Relaxed structures: I4/mmm Mn2Au(001) on Fd-3m Si(111)

6 cells of Mn2Au(001) on 5 of Si(111), with [100] along [1-21]; the film is strained by +0.6% and −3.2% in the plane and +1.4% along its normal. The learned potential PET-MAD placed the film on the substrate, for up to three pairs of terminations. DFT then relaxed up to 6 Å on each side of the interface, with the rest of the substrate held and the rest of the film rigid, and the same atoms of each slab alone.

The interface (18 Au, 5 H, 36 Mn and 80 Si atoms), relaxed in r2SCAN+rVV10:
139
Lattice="0 6.6516 0 -9.6007 -3.3258 0 0 0 50.4" pbc="T T F"
H -9.589 -3.32 6.683
H -7.669 0.006 6.683
H -3.829 0.006 6.683
H -5.749 3.332 6.683
H -1.909 3.332 6.683
Si -9.592 -3.322 8.177
Si -7.672 0.004 8.177
Si -3.832 0.004 8.177
Si -5.752 3.33 8.177
Si -1.911 3.33 8.177
Si -7.673 -2.215 8.933
Si -9.593 1.111 8.933
Si -5.753 1.111 8.933
Si -1.913 1.111 8.933
Si -3.833 4.437 8.933
Si -7.671 -2.214 11.282
Si -9.591 1.112 11.282
Si -5.751 1.112 11.282
Si -1.911 1.112 11.282
Si -3.831 4.438 11.282
Si -9.591 -1.106 12.062
Si -5.751 -1.106 12.062
Si -7.671 2.22 12.062
Si -3.831 2.22 12.062
Si -1.911 5.546 12.062
Si -5.76 -1.109 14.408
Si -7.681 2.217 14.408
Si -3.84 2.217 14.408
Si 0 2.217 14.408
Si -1.92 5.543 14.408
Si -7.681 0 15.192
Si -3.84 0 15.192
Si 0 0 15.192
Si -5.76 3.326 15.192
Si -1.92 3.326 15.192
Si -7.681 0 17.544
Si -3.84 0 17.544
Si 0 0 17.544
Si -5.76 3.326 17.544
Si -1.92 3.326 17.544
Si -7.681 -2.217 18.328
Si -5.76 1.109 18.328
Si -1.92 1.109 18.328
Si -3.84 4.434 18.328
Si 0 4.434 18.328
Si -7.681 -2.217 20.68
Si -5.76 1.109 20.68
Si -1.92 1.109 20.68
Si -3.84 4.434 20.68
Si 0 4.434 20.68
Si -5.76 -1.109 21.463
Si -7.681 2.217 21.463
Si -3.84 2.217 21.463
Si 0 2.217 21.463
Si -1.92 5.543 21.463
Si -5.76 -1.109 23.815
Si -7.681 2.217 23.815
Si -3.84 2.217 23.815
Si 0 2.217 23.815
Si -1.92 5.543 23.815
Si -7.681 0 24.599
Si -3.84 0 24.599
Si 0 0 24.599
Si -5.76 3.326 24.599
Si -1.92 3.326 24.599
Si -1.926 3.233 26.928
Si -7.689 0.004 26.961
Si -3.741 0.063 26.969
Si -0.106 0.051 26.971
Si -5.755 3.336 26.951
Si -7.705 -2.238 27.664
Si -5.742 1.104 27.667
Si -0.043 4.445 27.657
Si -3.806 4.462 27.653
Si -1.919 1.142 28.034
Si -0.677 4.43 29.907
Si -3.197 4.478 29.907
Si -7.691 -2.242 29.987
Si -5.777 1.201 29.988
Si -1.767 -0.587 31.219
Si -2.089 2.832 31.204
Si -5.225 -0.591 31.275
Si -8.259 -0.476 31.291
Si -8.656 2.801 31.321
Si -4.738 2.774 31.313
Mn -6.842 1.288 32.243
Mn -0.276 4.236 32.233
Mn -6.61 4.287 32.242
Mn -3.592 4.714 32.222
Mn -3.354 0.96 32.311
Mn -0.49 1.275 32.309
Mn -8.276 -0.598 33.798
Mn -1.855 -0.617 33.8
Mn -5.184 -0.462 33.793
Mn -5.06 2.733 33.782
Mn -8.395 2.856 33.794
Mn -2.005 2.88 33.788
Au -6.684 -2.241 35.164
Au -3.478 1.084 35.177
Au -6.771 1.181 35.164
Au -0.381 1.184 35.177
Au -0.283 4.401 35.175
Au -3.577 4.514 35.172
Mn -8.299 -0.558 36.62
Mn -1.902 -0.56 36.626
Mn -5.157 -0.501 36.62
Mn -8.356 2.824 36.614
Mn -5.103 2.769 36.615
Mn -1.957 2.827 36.626
Mn -6.729 -2.192 37.98
Mn -6.729 1.134 37.98
Mn -3.529 1.134 37.98
Mn -0.329 1.134 37.98
Mn -3.529 4.459 37.98
Mn -0.329 4.459 37.98
Au -8.33 -0.529 39.426
Au -5.129 -0.529 39.426
Au -1.929 -0.529 39.426
Au -8.33 2.797 39.426
Au -5.129 2.796 39.426
Au -1.929 2.796 39.426
Mn -6.729 -2.192 40.873
Mn -6.729 1.134 40.873
Mn -3.529 1.134 40.873
Mn -0.329 1.134 40.873
Mn -3.529 4.459 40.873
Mn -0.329 4.459 40.873
Mn -8.33 -0.529 42.267
Mn -5.129 -0.529 42.267
Mn -1.929 -0.529 42.267
Mn -8.33 2.797 42.267
Mn -5.129 2.796 42.267
Mn -1.929 2.796 42.267
Au -6.729 -2.192 43.714
Au -6.729 1.134 43.714
Au -3.529 1.134 43.714
Au -0.329 1.134 43.714
Au -3.529 4.459 43.714
Au -0.329 4.459 43.714

The strained slab of I4/mmm Mn2Au(001) alone (18 Au and 36 Mn atoms), relaxed in r2SCAN+rVV10:
54
Lattice="0 6.6516 0 -9.6007 -3.3258 0 0 0 25.6" pbc="T T F"
Mn -6.733 -2.17 7.104
Mn -6.733 1.156 7.104
Mn -3.533 1.156 7.104
Mn -0.333 1.156 7.104
Mn -3.533 4.482 7.104
Mn -0.333 4.482 7.104
Mn -8.333 -0.507 8.458
Mn -5.133 -0.507 8.458
Mn -1.933 -0.507 8.458
Mn -8.333 2.819 8.458
Mn -5.133 2.819 8.458
Mn -1.933 2.819 8.458
Au -6.733 -2.17 9.948
Au -6.733 1.156 9.948
Au -3.533 1.156 9.948
Au -0.333 1.156 9.948
Au -3.533 4.482 9.948
Au -0.333 4.482 9.948
Mn -8.333 -0.507 11.396
Mn -5.133 -0.507 11.396
Mn -1.933 -0.507 11.396
Mn -8.333 2.819 11.396
Mn -5.133 2.819 11.396
Mn -1.933 2.819 11.396
Mn -6.733 -2.17 12.774
Mn -6.733 1.156 12.774
Mn -3.533 1.156 12.774
Mn -0.333 1.156 12.774
Mn -3.533 4.482 12.774
Mn -0.333 4.482 12.774
Au -8.333 -0.507 14.22
Au -5.133 -0.507 14.22
Au -1.933 -0.507 14.22
Au -8.333 2.819 14.22
Au -5.133 2.819 14.22
Au -1.933 2.819 14.22
Mn -6.733 -2.17 15.667
Mn -6.733 1.156 15.667
Mn -3.533 1.156 15.667
Mn -0.333 1.156 15.667
Mn -3.533 4.482 15.667
Mn -0.333 4.482 15.667
Mn -8.333 -0.507 17.061
Mn -5.133 -0.507 17.061
Mn -1.933 -0.507 17.061
Mn -8.333 2.819 17.061
Mn -5.133 2.819 17.061
Mn -1.933 2.819 17.061
Au -6.733 -2.17 18.508
Au -6.733 1.156 18.508
Au -3.533 1.156 18.508
Au -0.333 1.156 18.508
Au -3.533 4.482 18.508
Au -0.333 4.482 18.508
